Relaxed point defects in Zn2SnO4 (P4322)

Each is one defect in a periodic cell, named by the atoms that it adds and removes. Nearby atoms may have rearranged, and its site needn't be the most stable one. Unless it was free, the lattice is the bulk crystal's, which may come from another functional.

One O vacancy (O63Sn16Zn32, charge +1, atomic moments summing to 0.7 μB), loosely relaxed in r2SCAN:
111
Lattice="6.1334 6.1334 -8.6155 6.1334 -6.1334 -8.6155 -6.1334 6.1334 -8.6155" pbc="T T T"
O 6.233 4.62 -23.649
Zn 4.179 7.691 -22.34
O 7.709 3.211 -21.621
O 4.57 3.206 -21.463
Zn 6.147 4.764 -21.549
O 4.563 6.056 -21.473
O 3.212 4.548 -19.467
O 6.085 4.576 -19.453
Sn 4.721 3.07 -19.395
Zn 4.759 6.123 -19.354
O 3.222 1.578 -19.312
O 6.09 1.568 -19.33
O 9.354 1.576 -19.297
O 3.206 7.717 -19.302
Zn 1.558 4.581 -18.318
Zn 1.551 10.695 -18.313
O 4.582 0.054 -17.294
O 4.565 2.935 -17.324
O 4.554 6.189 -17.275
O 1.571 0.076 -17.167
O 7.737 0.066 -17.176
O 10.768 0.108 -17.236
Sn 3.101 1.441 -17.247
Zn 6.158 1.37 -17.243
Sn 9.233 1.446 -17.226
O 1.562 2.892 -17.177
O 7.737 2.932 -17.15
O 1.559 6.184 -17.175
Sn 3.056 7.565 -17.226
O 1.572 9.063 -17.142
Zn 4.551 4.575 -16.146
O 2.95 1.533 -15.172
O 9.044 1.59 -15.157
O 2.914 7.698 -15.159
Zn 1.534 -0.053 -15.119
Zn 7.506 -0.001 -15.084
O 6.192 1.57 -15.142
Sn 1.382 2.996 -15.07
Sn 7.54 3.088 -15.09
Zn 1.364 6.117 -15.081
O 0.053 7.7 -15.133
Sn 1.431 9.19 -15.071
O 6.199 -1.556 -15.019
O 9.07 -1.575 -14.99
O 0.031 4.541 -15.018
O 2.881 4.486 -15.011
O 6.173 4.581 -15.022
Zn 4.598 1.559 -13.984
Zn -1.565 7.685 -14.006
Zn 4.57 7.693 -14.009
O 7.703 -2.927 -13.013
O 1.571 -0.035 -13.027
O 7.731 -0.046 -12.978
O 1.564 3.199 -12.989
O 7.727 3.193 -13.015
O 1.564 6.07 -12.99
Sn 9.195 -1.469 -12.918
Sn 3.067 -1.435 -12.922
Zn 6.137 -1.364 -12.925
O 4.566 -0.059 -12.864
Sn 3.054 4.686 -12.94
Zn 0.003 4.754 -12.922
Zn 6.125 4.765 -12.924
O -1.566 6.069 -12.874
O 4.548 6.065 -12.892
O 4.549 -2.924 -12.845
O -1.589 3.21 -12.819
O 4.555 3.207 -12.834
Zn 1.57 7.683 -11.851
Zn 1.552 1.557 -11.834
Zn 7.669 1.563 -11.823
O 3.205 -1.576 -10.854
O 3.211 4.573 -10.858
O 6.072 -4.571 -10.779
Sn 4.703 -3.059 -10.783
O 6.074 -1.559 -10.83
Zn 4.748 0.007 -10.763
Sn 4.694 3.073 -10.762
O -2.933 4.562 -10.847
O -0.056 4.572 -10.825
O 6.066 4.58 -10.822
Zn -1.363 6.139 -10.784
Zn 4.732 6.136 -10.795
O -0.072 1.565 -10.713
O 3.201 1.582 -10.682
O 6.066 1.572 -10.706
Sn -1.431 3.082 -10.739
Zn 1.56 -1.55 -9.692
Zn 1.565 4.581 -9.696
Zn 6.199 -4.742 -8.769
O 4.61 -3.221 -8.694
O 4.557 0.061 -8.668
O -1.584 2.923 -8.686
O 4.551 2.938 -8.695
O 1.565 0.062 -8.561
Zn -0.004 1.369 -8.612
Sn 3.062 1.441 -8.613
Zn 6.125 1.374 -8.614
O 1.572 2.934 -8.537
Zn 4.555 -1.552 -7.541
Zn -1.539 4.572 -7.542
Zn 4.588 4.582 -7.531
Zn 1.369 0.012 -6.465
O 0.055 1.576 -6.52
O 2.921 1.58 -6.544
Sn 1.433 3.072 -6.471
O 2.918 -1.579 -6.374
O -3.187 4.54 -6.382
O 1.558 -0.058 -4.367
Sn 3.056 -1.42 -4.302
Zn 1.584 1.562 -3.256

One Zn vacancy (O64Sn16Zn31, charge -2), loosely relaxed in r2SCAN:
111
Lattice="6.1334 6.1334 -8.6155 6.1334 -6.1334 -8.6155 -6.1334 6.1334 -8.6155" pbc="T T T"
Zn 4.552 7.699 -22.591
O 7.71 3.201 -21.616
O 4.55 3.201 -21.454
Zn 6.138 4.766 -21.538
O 4.553 6.066 -21.469
O 3.212 4.562 -19.475
O 6.08 1.572 -19.351
Sn 4.702 3.064 -19.38
O 6.082 4.565 -19.43
Zn 4.758 6.127 -19.382
O 3.215 1.579 -19.328
O 9.351 1.588 -19.289
O 3.205 7.719 -19.293
Zn 1.557 4.574 -18.308
O 4.568 0.094 -17.295
Sn 2.982 1.431 -17.258
O 4.565 2.916 -17.326
O 4.565 6.192 -17.284
O 1.656 -0.049 -17.156
O 7.699 0.097 -17.167
Zn 6.133 1.399 -17.232
Sn 9.289 1.433 -17.211
O 1.57 6.205 -17.183
Sn 3.069 7.57 -17.217
O 7.702 2.915 -17.134
O 1.681 3.025 -17.137
O 1.574 9.04 -17.14
Zn 4.545 4.546 -16.161
Zn 1.202 0.021 -15.226
O 2.914 1.59 -15.178
Zn 7.505 0.009 -15.091
O 6.187 1.571 -15.111
O 9.052 1.579 -15.139
Sn 1.386 3.048 -15.117
Sn 7.564 3.066 -15.081
Zn 1.4 6.117 -15.076
O 0.073 7.688 -15.123
O 2.951 7.702 -15.147
Sn 1.449 9.19 -15.067
O 9.053 -1.578 -14.991
O 0.051 4.591 -15.018
O 2.921 4.568 -14.986
O 6.184 4.566 -15.032
O 0.035 10.65 -15.008
O 0.058 1.576 -14.937
Zn 4.534 1.565 -14.032
Zn -1.548 7.691 -14.003
O 7.715 -2.916 -13.027
O 1.558 -0.075 -12.986
O 7.698 -0.059 -12.976
O 1.575 3.236 -13.012
O 7.716 3.201 -13.008
O 1.571 6.089 -12.964
Sn 3.065 -1.425 -12.929
Zn 6.119 -1.376 -12.925
Sn 9.195 -1.438 -12.925
O 4.563 -0.044 -12.884
Sn -3.061 4.695 -12.922
Sn 3.068 4.708 -12.918
Zn 0.015 4.757 -12.921
Zn 6.129 4.766 -12.924
O -1.564 6.074 -12.871
O 4.576 6.058 -12.861
O 4.559 -2.898 -12.834
O -1.582 3.217 -12.822
O 4.555 3.2 -12.847
Zn 1.541 1.566 -11.908
Zn 7.682 1.558 -11.843
Zn 1.598 7.698 -11.817
O 3.212 -1.565 -10.862
O 3.195 4.521 -10.86
O -2.92 4.555 -10.856
O 6.081 -1.544 -10.828
Zn 4.734 -0.016 -10.772
Sn -1.426 3.078 -10.764
Sn 4.684 3.058 -10.781
O 6.097 4.518 -10.84
O -0.049 4.574 -10.807
Zn -1.372 6.143 -10.756
Sn 4.744 -3.089 -10.727
O -0.062 1.568 -10.718
O 3.183 1.567 -10.697
O 6.06 1.555 -10.723
Zn 4.929 6.156 -10.622
Zn 1.588 -1.589 -9.687
Zn -4.57 4.569 -9.686
Zn 1.59 4.621 -9.678
O 4.454 -3.105 -8.707
O 4.562 0.073 -8.664
O -1.577 2.931 -8.698
O 4.56 2.905 -8.708
O 4.477 6.082 -8.691
O 1.567 0.057 -8.563
Zn 0.001 1.369 -8.616
Sn 3.061 1.438 -8.626
Zn 6.134 1.378 -8.615
O 1.576 2.933 -8.535
Zn -1.59 4.618 -7.554
Zn 4.575 -1.556 -7.538
Zn 4.569 4.567 -7.546
O 2.93 1.585 -6.552
Zn 1.376 -0.006 -6.465
O 0.061 1.567 -6.513
Sn 1.428 3.076 -6.47
O 2.921 -1.571 -6.372
O -3.196 4.521 -6.372
O 0.05 4.573 -6.424
Zn -1.54 1.565 -5.322
O 1.581 -0.067 -4.379
Zn 1.581 1.566 -3.257
O -0.058 1.577 -2.295

One Zn vacancy (O64Sn16Zn31, charge -1, atomic moments summing to 0.9 μB), loosely relaxed in r2SCAN:
111
Lattice="6.1334 6.1334 -8.6155 6.1334 -6.1334 -8.6155 -6.1334 6.1334 -8.6155" pbc="T T T"
Zn 4.557 7.695 -22.585
O 7.711 3.203 -21.616
O 4.553 3.199 -21.459
Zn 6.138 4.765 -21.54
O 4.556 6.064 -21.471
O 3.215 4.555 -19.472
Sn 4.707 3.066 -19.391
O 6.082 4.564 -19.437
Zn 4.757 6.127 -19.383
O 3.211 1.578 -19.317
O 6.079 1.566 -19.338
O 9.355 1.585 -19.283
O 3.205 7.716 -19.293
Zn 1.559 4.585 -18.309
Zn 1.56 10.675 -18.314
O 4.562 0.101 -17.281
Sn 2.99 1.469 -17.254
O 4.581 2.911 -17.323
O 4.566 6.187 -17.285
O 7.705 0.101 -17.181
Zn 6.133 1.412 -17.231
Sn 9.276 1.469 -17.209
O 1.571 6.205 -17.179
Sn 3.073 7.566 -17.218
O 7.685 2.911 -17.14
O 1.675 3.027 -17.137
O 1.575 9.04 -17.139
Zn 4.55 4.558 -16.151
Zn 1.233 0.03 -15.19
O 2.912 1.585 -15.181
Zn 7.515 0.01 -15.079
O 6.188 1.566 -15.124
O 9.055 1.579 -15.146
Sn 1.383 3.052 -15.113
Sn 7.559 3.067 -15.071
Zn 1.4 6.12 -15.074
O 0.074 7.69 -15.125
O 2.951 7.701 -15.145
Sn 1.451 9.188 -15.066
O 6.195 -1.556 -15.04
O 9.056 -1.576 -14.996
O 0.055 1.568 -14.963
O 0.049 4.59 -15.018
O 2.921 4.564 -14.983
O 6.183 4.564 -15.026
O 0.046 10.664 -15.02
Zn 4.538 1.564 -14.027
Zn -1.55 7.687 -14.008
O 7.717 -2.917 -13.026
O 1.56 -0.069 -12.999
O 7.701 -0.059 -12.976
O 1.572 3.232 -13.015
O 7.714 3.2 -13.003
O 1.571 6.088 -12.962
Sn 3.068 -1.427 -12.932
Zn 6.122 -1.374 -12.925
Sn 9.198 -1.438 -12.924
O 4.563 -0.046 -12.886
Sn -3.064 4.695 -12.924
Sn 3.066 4.707 -12.915
Zn 0.011 4.759 -12.922
Zn 6.129 4.766 -12.922
O -1.567 6.074 -12.871
O 4.561 -2.901 -12.833
O -1.584 3.216 -12.822
O 4.555 3.203 -12.847
O 4.575 6.064 -12.848
Zn 1.537 1.566 -11.903
Zn 7.684 1.554 -11.839
Zn 1.595 7.697 -11.821
O 3.211 -1.568 -10.864
O 3.196 4.53 -10.853
O -2.923 4.558 -10.851
O 6.084 -1.543 -10.829
Zn 4.733 -0.013 -10.774
Sn -1.428 3.071 -10.762
Sn 4.682 3.057 -10.781
O 6.087 4.532 -10.827
O -0.062 4.579 -10.807
Zn -1.381 6.144 -10.768
Sn 4.749 -3.08 -10.734
O -0.061 1.566 -10.718
O 3.183 1.568 -10.7
O 6.06 1.558 -10.722
Zn 4.9 6.164 -10.657
Zn 1.582 -1.576 -9.696
Zn 1.573 4.601 -9.69
O 4.456 -3.105 -8.711
O 4.561 0.073 -8.668
O -1.577 2.932 -8.696
O 4.558 2.907 -8.709
O 4.457 6.071 -8.694
O 1.566 0.054 -8.562
Zn 0 1.367 -8.616
Sn 3.059 1.434 -8.626
Zn 6.133 1.372 -8.616
O 1.576 2.933 -8.537
O -4.456 6.071 -8.537
Zn 4.574 -1.548 -7.538
Zn 4.573 4.541 -7.532
Zn -1.573 4.6 -7.542
O 2.928 1.582 -6.553
Zn 1.376 -0.007 -6.465
O 0.061 1.565 -6.514
Sn 1.429 3.07 -6.471
O 2.918 -1.578 -6.375
O -3.196 4.529 -6.378
Zn -1.537 1.565 -5.328
O 1.578 -0.07 -4.377
Zn 1.575 1.562 -3.263
O -0.054 1.57 -2.267

One Sn vacancy (O64Sn15Zn32, charge -4), loosely relaxed in r2SCAN:
111
Lattice="6.1334 6.1334 -8.6155 6.1334 -6.1334 -8.6155 -6.1334 6.1334 -8.6155" pbc="T T T"
O 6.199 4.543 -23.586
O 7.734 3.174 -21.621
Sn 3.084 4.693 -21.533
Zn 6.125 4.749 -21.538
O 4.551 6.094 -21.482
O 4.569 3.24 -21.449
O 3.184 4.592 -19.469
O 6.047 4.552 -19.469
Zn 4.766 6.106 -19.383
O 6.06 1.553 -19.328
O 9.328 1.585 -19.312
Sn 4.622 3.01 -19.281
O 3.2 7.698 -19.301
Zn 7.626 4.549 -18.318
Zn 1.548 4.551 -18.304
O 10.692 0.091 -17.313
Zn 0.274 1.38 -17.34
O 4.778 3.055 -17.294
O 4.576 6.205 -17.276
Sn 9.2 1.458 -17.233
O 1.356 3.055 -17.17
O 1.555 6.204 -17.187
Zn 0 7.522 -17.227
Sn 3.064 7.554 -17.23
O 7.706 0.093 -17.149
Zn 5.857 1.378 -17.122
O 7.759 2.968 -17.126
O 1.569 9.017 -17.143
Zn 4.584 4.552 -16.159
Zn 1.584 0.051 -15.239
O 9.071 1.585 -15.152
Sn 1.51 3.01 -15.184
O 2.932 7.698 -15.16
Zn 7.512 0.005 -15.1
O 0.073 1.553 -15.134
O 6.214 1.572 -15.057
Sn 7.572 3.074 -15.09
Zn 1.367 6.106 -15.08
O 0.05 7.69 -15.117
Sn 1.429 9.195 -15.07
O 6.209 -1.58 -14.987
O 9.089 -1.576 -15.001
O 0.086 4.552 -14.992
O 2.949 4.592 -14.993
O 6.215 4.592 -14.996
O 2.877 1.557 -14.948
Zn -1.499 1.552 -14.038
Zn 4.526 1.56 -14.036
Zn 4.567 7.691 -13.99
Zn -1.551 7.706 -13.919
O 7.713 -2.915 -13.018
O 7.712 -0.06 -12.98
O 1.563 3.24 -13.014
O 7.716 3.199 -13.016
O 1.581 6.095 -12.98
Sn 3.055 -1.442 -12.911
Zn 6.135 -1.371 -12.923
O 1.557 -0.098 -12.934
O 4.563 -0.069 -12.857
Sn -3.055 4.692 -12.937
Zn 0.008 4.749 -12.925
Sn 3.049 4.695 -12.93
Zn 6.131 4.763 -12.924
O -1.557 6.035 -12.913
O 4.555 6.073 -12.866
O 4.55 -2.935 -12.83
O -1.603 3.173 -12.843
O 4.552 3.218 -12.828
Zn 1.55 1.574 -11.928
Zn 7.698 1.558 -11.856
Zn 1.497 7.686 -11.809
O 6.049 -1.543 -10.85
O -2.961 4.489 -10.883
O -0.066 4.544 -10.877
O 6.056 4.553 -10.86
O -2.876 7.691 -10.899
O 6.052 -4.562 -10.791
Sn 4.693 -3.061 -10.756
O 3.187 -1.573 -10.842
Zn 4.737 0.008 -10.775
Sn -1.429 3.062 -10.778
Sn 4.679 3.077 -10.773
O 3.176 4.557 -10.847
O -0.051 1.557 -10.73
O 3.192 1.583 -10.685
O 6.063 1.576 -10.726
Zn 4.755 6.138 -10.746
Zn -1.585 6.183 -10.609
Zn -4.566 4.584 -9.696
Zn 1.475 4.654 -9.686
O 4.51 -3.167 -8.72
O 4.564 0.072 -8.664
O -1.571 2.882 -8.705
O 4.556 2.944 -8.701
O -1.383 5.983 -8.709
O 1.568 0.073 -8.567
Zn -0.002 1.389 -8.619
Sn 3.066 1.45 -8.615
O 1.577 2.945 -8.53
O -4.752 5.985 -8.523
Zn 4.641 -1.585 -7.529
Zn -1.569 4.583 -7.535
Zn 4.658 4.654 -7.545
Zn 1.396 0.009 -6.455
O 0.069 1.576 -6.505
O 2.941 1.584 -6.545
Sn 1.454 3.076 -6.457
O 2.947 -1.573 -6.39
O -3.174 4.49 -6.349
O 1.57 -0.069 -4.374
Zn 1.607 1.56 -3.194

One Sn vacancy (O64Sn15Zn32, charge -3, atomic moments summing to 0.9 μB), loosely relaxed in r2SCAN:
111
Lattice="6.1334 6.1334 -8.6155 6.1334 -6.1334 -8.6155 -6.1334 6.1334 -8.6155" pbc="T T T"
O 6.223 4.576 -23.629
O 7.723 3.178 -21.618
O 4.572 3.244 -21.455
Sn 3.083 4.696 -21.533
Zn 6.122 4.746 -21.541
O 4.556 6.094 -21.491
O 6.044 4.547 -19.47
O 3.181 4.601 -19.471
Zn 4.77 6.109 -19.385
O 6.049 1.545 -19.304
O 9.326 1.573 -19.306
Sn 4.608 3.02 -19.282
O 3.202 7.707 -19.3
Zn 7.625 4.544 -18.315
Zn 1.545 4.556 -18.301
Zn 1.57 10.677 -18.332
O 10.726 0.09 -17.301
Zn 0.263 1.4 -17.327
O 4.765 3.051 -17.294
O 4.577 6.21 -17.28
O 7.672 0.09 -17.162
Sn 9.2 1.448 -17.232
O 1.368 3.052 -17.169
O 1.555 6.21 -17.183
Sn 3.065 7.553 -17.23
Zn 5.869 1.4 -17.135
O 7.749 2.951 -17.131
O 1.573 9.031 -17.141
Zn 4.588 4.556 -16.162
Zn 1.577 0.063 -15.177
O 0.084 1.544 -15.158
O 9.072 1.573 -15.157
Sn 1.524 3.021 -15.181
O 2.931 7.707 -15.162
Zn 7.516 0.008 -15.091
O 6.205 1.563 -15.077
Sn 7.573 3.066 -15.092
Zn 1.362 6.109 -15.077
O 0.048 7.697 -15.118
Sn 1.428 9.195 -15.063
O 6.202 -1.575 -15.01
O 9.081 -1.57 -15.006
O 2.884 1.558 -14.957
O 0.088 4.547 -14.992
O 2.951 4.601 -14.991
O 6.215 4.585 -14.996
Zn -1.493 1.55 -14.045
Zn 4.527 1.563 -14.025
Zn 4.569 7.686 -13.992
Zn -1.556 7.706 -13.924
O 7.706 -2.909 -13.022
O 7.708 -0.061 -12.984
O 1.56 3.245 -13.007
O 7.715 3.195 -13.017
O 1.576 6.094 -12.971
Sn 3.054 -1.447 -12.899
Zn 6.133 -1.371 -12.924
O 1.556 -0.098 -12.939
O 4.563 -0.072 -12.858
Zn 0.011 4.747 -12.921
Sn 3.049 4.698 -12.929
Zn 6.133 4.762 -12.923
O -1.556 6.035 -12.907
O 4.558 6.073 -12.863
O 4.55 -2.939 -12.83
O -1.591 3.177 -12.845
O 4.56 3.224 -12.825
Zn 1.554 1.573 -11.923
Zn 7.697 1.553 -11.854
Zn 1.492 7.684 -11.802
O 6.05 -1.549 -10.85
O -2.956 4.503 -10.884
O -2.884 7.691 -10.889
O 6.061 -4.57 -10.77
Sn 4.693 -3.067 -10.755
O 3.186 -1.58 -10.836
Zn 4.741 0.003 -10.774
Sn -1.428 3.063 -10.785
Sn 4.682 3.075 -10.772
O -0.091 4.576 -10.833
O 3.184 4.562 -10.841
O 6.064 4.559 -10.837
Zn 4.75 6.142 -10.756
O -0.049 1.564 -10.728
O 3.194 1.583 -10.686
O 6.065 1.575 -10.722
Zn -1.577 6.196 -10.67
Zn 1.503 4.627 -9.691
O 4.517 -3.183 -8.717
O 4.567 0.064 -8.666
O -1.574 2.898 -8.707
O 4.554 2.939 -8.701
O -1.493 6.014 -8.69
O 1.566 0.065 -8.566
Zn 0.001 1.383 -8.62
Sn 3.067 1.437 -8.615
Zn 6.131 1.382 -8.611
O 1.578 2.939 -8.531
O -4.639 6.015 -8.541
Zn 4.641 -1.59 -7.532
Zn -1.57 4.543 -7.515
Zn 4.628 4.627 -7.54
Zn 1.391 0.003 -6.458
O 0.067 1.575 -6.509
O 2.938 1.584 -6.545
Sn 1.451 3.075 -6.458
O 2.946 -1.581 -6.396
O -3.178 4.503 -6.348
O 1.57 -0.071 -4.374
Sn 3.079 -1.446 -4.333
Zn 1.606 1.564 -3.206

One interstitial O atom (O65Sn16Zn32, charge -2), loosely relaxed in r2SCAN:
113
Lattice="6.1334 6.1334 -8.6155 6.1334 -6.1334 -8.6155 -6.1334 6.1334 -8.6155" pbc="T T T"
Zn 4.546 7.712 -22.593
O 7.721 3.163 -21.622
Zn 6.123 4.729 -21.542
O 4.566 6.077 -21.498
O 4.53 3.19 -21.445
O 3.173 4.592 -19.512
O 6.053 4.591 -19.509
Zn 4.748 6.145 -19.399
O 3.204 1.515 -19.343
O 6.055 1.59 -19.325
O 9.348 1.573 -19.276
Sn 4.678 3.094 -19.344
O 3.191 7.724 -19.295
Zn 1.583 4.496 -18.287
Zn 1.535 10.634 -18.309
Zn 7.593 4.486 -18.191
O 4.027 3.099 -17.429
O 4.571 0.11 -17.256
Zn 0.041 1.261 -17.281
Sn 2.994 1.406 -17.26
O 4.575 6.194 -17.297
O 1.564 -0.029 -17.17
O 7.729 0.199 -17.187
Zn 6.11 1.42 -17.18
Sn 9.335 1.484 -17.174
O 1.454 2.842 -17.154
O 1.555 6.153 -17.185
Sn 3.057 7.524 -17.231
O 1.56 9.012 -17.135
O 6.38 3.362 -17.001
O 8.752 3.403 -16.971
Zn 4.77 4.488 -16.232
O 2.893 1.538 -15.167
Sn 7.518 3.221 -15.243
O 2.923 7.676 -15.164
O 0.046 1.502 -15.074
O 9.044 1.575 -15.116
Sn 1.381 3.041 -15.103
O -0.018 4.524 -15.053
Zn 1.336 6.066 -15.094
O 0.047 7.664 -15.124
Sn 1.435 9.153 -15.064
O 6.205 -1.506 -15.048
O 9.068 -1.55 -15.003
Zn 1.377 -0.018 -15.039
Zn 7.539 0.09 -15.039
O 6.223 1.59 -15.033
O 2.887 4.523 -15.004
O 0.062 10.656 -15.014
O 6.157 4.727 -14.821
Zn 4.564 1.557 -14.015
Zn -1.571 7.663 -13.971
Zn 4.572 7.659 -13.993
O 7.705 -2.902 -13.036
O 1.571 -0.092 -12.963
O 7.7 -0.058 -12.963
O 1.534 3.187 -13.013
O 7.705 3.212 -13.036
Zn -0.033 4.734 -12.951
Sn 3.038 4.671 -12.953
O 1.535 6.056 -12.966
O 4.571 -2.944 -12.861
Sn 3.068 -1.469 -12.903
Zn 6.135 -1.357 -12.929
Sn 9.2 -1.426 -12.933
O 4.552 -0.072 -12.883
Sn -3.099 4.693 -12.872
Zn 6.14 4.76 -12.851
O -1.581 3.211 -12.799
O 4.502 3.174 -12.822
O -1.568 6.059 -12.834
O 4.506 6.068 -12.846
Zn 1.541 1.542 -11.858
Zn 7.671 1.591 -11.889
Zn 1.561 7.67 -11.811
O 3.231 -1.606 -10.864
O 3.178 4.54 -10.86
Sn 4.743 -3.096 -10.786
O 6.101 -1.576 -10.845
Zn 4.74 -0.04 -10.766
Sn 4.66 3.034 -10.77
O -2.94 4.542 -10.806
O 6.042 4.53 -10.802
O -0.071 4.589 -10.784
Zn 4.705 6.118 -10.785
Zn -1.372 6.163 -10.772
O 6.054 1.548 -10.723
O -0.064 1.578 -10.706
O 3.176 1.555 -10.68
Sn -1.434 3.076 -10.74
Zn 1.562 4.665 -9.67
O 4.905 -3.358 -8.763
O 4.538 0.027 -8.673
O -1.599 2.93 -8.677
O 4.551 2.891 -8.7
O 4.569 6.116 -8.673
Zn 6.114 1.317 -8.618
Zn -0.013 1.378 -8.597
Sn 3.048 1.418 -8.607
O 1.531 0.099 -8.528
O 1.591 2.981 -8.541
Zn 4.398 -1.698 -7.633
Zn 4.577 4.524 -7.53
Zn -1.565 4.596 -7.533
O 0.051 1.626 -6.509
O 2.927 1.628 -6.538
Sn 1.431 3.118 -6.484
Zn 1.388 0.075 -6.369
O -3.211 4.526 -6.37
O 2.912 -1.419 -6.26
O 1.568 -0.038 -4.279
Zn 1.58 1.597 -3.251
O -0.06 1.492 -2.21

One interstitial O atom (O65Sn16Zn32, charge -1, atomic moments summing to 0.9 μB), loosely relaxed in r2SCAN:
113
Lattice="6.1334 6.1334 -8.6155 6.1334 -6.1334 -8.6155 -6.1334 6.1334 -8.6155" pbc="T T T"
Zn 4.548 7.704 -22.6
O 7.718 3.177 -21.617
Zn 6.115 4.748 -21.549
O 4.55 6.077 -21.495
O 4.532 3.188 -21.443
O 3.18 4.576 -19.484
O 6.045 4.6 -19.512
Sn 4.684 3.091 -19.351
Zn 4.732 6.151 -19.396
O 3.199 1.549 -19.314
O 6.047 1.572 -19.336
O 9.355 1.56 -19.277
O 3.188 7.723 -19.296
Zn 1.561 4.535 -18.294
Zn 7.62 4.58 -18.295
Zn 1.543 10.662 -18.3
O 4.201 3.057 -17.355
O 4.552 0.08 -17.266
Zn 0.032 1.329 -17.258
O 4.566 6.197 -17.287
O 1.558 0.007 -17.168
O 7.73 0.13 -17.186
Zn 6.118 1.315 -17.208
Sn 3.011 1.419 -17.243
Sn 9.311 1.423 -17.188
O 1.557 6.17 -17.175
Sn 3.054 7.545 -17.228
O 1.499 2.882 -17.147
O 6.452 3.275 -17.096
O 8.553 3.303 -17.062
O 1.563 9.031 -17.132
Zn 4.646 4.566 -16.145
O 2.9 1.553 -15.159
Sn 7.528 3.16 -15.188
O 2.921 7.686 -15.158
Zn 1.369 -0.013 -15.05
O 0.048 1.529 -15.089
O 6.213 1.571 -15.07
O 9.039 1.568 -15.134
Sn 1.4 3.053 -15.086
Zn 1.352 6.098 -15.077
O 0.047 7.679 -15.121
Sn 1.433 9.17 -15.062
O 9.064 -1.563 -14.993
O 6.201 -1.527 -15.039
Zn 7.532 0.055 -15.03
O 0.016 4.546 -15.029
O 2.903 4.54 -14.986
O 0.058 10.67 -15.011
O 6.161 4.667 -14.883
Zn 4.566 1.554 -14.008
Zn -1.573 7.671 -13.978
Zn 4.571 7.671 -13.992
O 7.7 -2.915 -13.021
O 1.568 -0.077 -12.969
O 7.698 -0.065 -12.955
O 1.549 3.197 -13.005
O 7.703 3.204 -13.039
O 1.548 6.063 -12.961
Sn 3.065 -1.455 -12.916
Zn 6.131 -1.368 -12.923
Sn 9.196 -1.439 -12.918
O 4.557 -0.068 -12.881
Zn -0.023 4.746 -12.928
Sn 3.048 4.681 -12.927
Zn 6.138 4.756 -12.877
O -1.578 6.059 -12.85
O 4.531 6.067 -12.853
O 4.563 -2.941 -12.846
O -1.584 3.207 -12.814
O 4.518 3.181 -12.827
Zn 1.544 1.548 -11.851
Zn 7.67 1.582 -11.878
Zn 1.56 7.679 -11.817
O 3.216 -1.586 -10.87
Sn 4.716 -3.078 -10.767
O 6.084 -1.572 -10.834
Zn 4.737 -0.028 -10.768
Sn 4.674 3.044 -10.769
Sn -1.439 3.076 -10.752
O -2.944 4.546 -10.829
O 3.191 4.544 -10.848
O 6.06 4.537 -10.812
O -0.074 4.586 -10.794
Zn 4.739 6.118 -10.783
Zn -1.399 6.153 -10.782
O -0.069 1.576 -10.711
O 3.186 1.561 -10.68
O 6.057 1.55 -10.718
Zn 1.558 4.606 -9.683
O 4.797 -3.293 -8.712
O 4.544 0.035 -8.667
O -1.596 2.929 -8.687
O 4.552 2.899 -8.699
O 4.598 6.128 -8.666
Zn 6.119 1.338 -8.613
Zn -0.016 1.387 -8.604
Sn 3.055 1.421 -8.608
O 1.534 0.094 -8.543
O 1.585 2.955 -8.531
Zn 4.487 -1.634 -7.576
Zn 4.576 4.525 -7.524
Zn -1.565 4.577 -7.526
O 0.05 1.604 -6.51
O 2.921 1.605 -6.54
Sn 1.429 3.098 -6.471
Zn 1.381 0.047 -6.406
O -3.211 4.535 -6.373
O 2.92 -1.489 -6.314
Sn 3.041 -1.447 -4.286
O 1.567 -0.046 -4.313
Zn 1.568 1.581 -3.239
O -0.062 1.528 -2.156
